Relaxed structures: P63/mmc Tb(0001) on Fm-3m TbTe(100)

5 cells of Tb(0001) on 3 of TbTe(100), with [1-100] along [001]; the film is strained by +1.4% and −2.4% in the plane and +0.5% along its normal. The learned potential PET-MAD placed the film on the substrate, for up to three pairs of terminations. DFT then relaxed up to 6 Å on each side of the interface, with the rest of the substrate held and the rest of the film rigid, and the same atoms of each slab alone.

The interface (Tb37Te12), relaxed in r2SCAN+rVV10:
49
Lattice="4.3454 4.3454 0 -8.6907 4.3454 0 0 0 38.4" pbc="T T F"
Te -4.33 4.304 7.311
Te 0.015 4.304 7.311
Te -4.33 8.649 7.311
Tb -2.158 2.132 7.938
Tb -6.503 6.478 7.938
Tb -2.158 6.478 7.938
Tb -4.329 4.301 10.419
Tb 0.017 4.301 10.419
Tb -4.329 8.646 10.419
Te -2.155 2.13 10.876
Te -6.5 6.476 10.876
Te -2.155 6.476 10.876
Te -4.333 4.299 13.581
Te 0.004 4.31 13.578
Te -4.321 8.661 13.579
Tb -2.148 2.118 14.179
Tb -6.504 6.495 14.219
Tb -2.174 6.484 14.164
Tb 0.076 4.291 16.61
Tb -4.349 4.354 16.611
Tb -4.418 8.594 16.619
Te -2.151 2.214 17.276
Te -6.597 6.377 17.338
Te -2.106 6.487 17.252
Tb -0.1 2.297 19.728
Tb -6.299 4.149 19.732
Tb -2.702 4.764 19.807
Tb 0.535 5.865 19.844
Tb -5.342 7.565 19.945
Tb -1.675 0.911 22.593
Tb -4.274 3.49 22.639
Tb -6.874 6.065 22.599
Tb -3.332 6.907 22.588
Tb -0.761 4.313 22.652
Tb -0.169 2.326 25.441
Tb -6.252 4.065 25.441
Tb -2.776 4.934 25.441
Tb 0.7 5.803 25.441
Tb -5.383 7.541 25.441
Tb -1.645 0.844 28.314
Tb -4.252 3.451 28.314
Tb -0.776 4.32 28.314
Tb -6.86 6.058 28.314
Tb -3.383 6.927 28.314
Tb -0.16 2.32 31.059
Tb -6.244 4.059 31.059
Tb -2.768 4.928 31.059
Tb 0.709 5.797 31.059
Tb -5.375 7.535 31.059

The strained slab of P63/mmc Tb(0001) alone (Tb25), relaxed in r2SCAN+rVV10:
25
Lattice="4.3454 4.3454 0 -8.6907 4.3454 0 0 0 25.6" pbc="T T F"
Tb -0.181 2.316 7.179
Tb -6.263 4.053 7.179
Tb -2.786 4.92 7.187
Tb 0.689 5.791 7.181
Tb -5.392 7.531 7.182
Tb -1.665 0.839 9.933
Tb -4.274 3.443 9.929
Tb -0.794 4.313 9.934
Tb -6.88 6.051 9.932
Tb -3.401 6.922 9.934
Tb -0.188 2.32 12.803
Tb -6.271 4.058 12.803
Tb -2.795 4.927 12.803
Tb 0.681 5.796 12.803
Tb -5.402 7.535 12.803
Tb -1.664 0.837 15.677
Tb -4.271 3.445 15.677
Tb -0.795 4.314 15.677
Tb -6.879 6.052 15.677
Tb -3.402 6.921 15.677
Tb -0.179 2.314 18.421
Tb -6.263 4.052 18.421
Tb -2.787 4.921 18.421
Tb 0.69 5.79 18.421
Tb -5.394 7.529 18.421
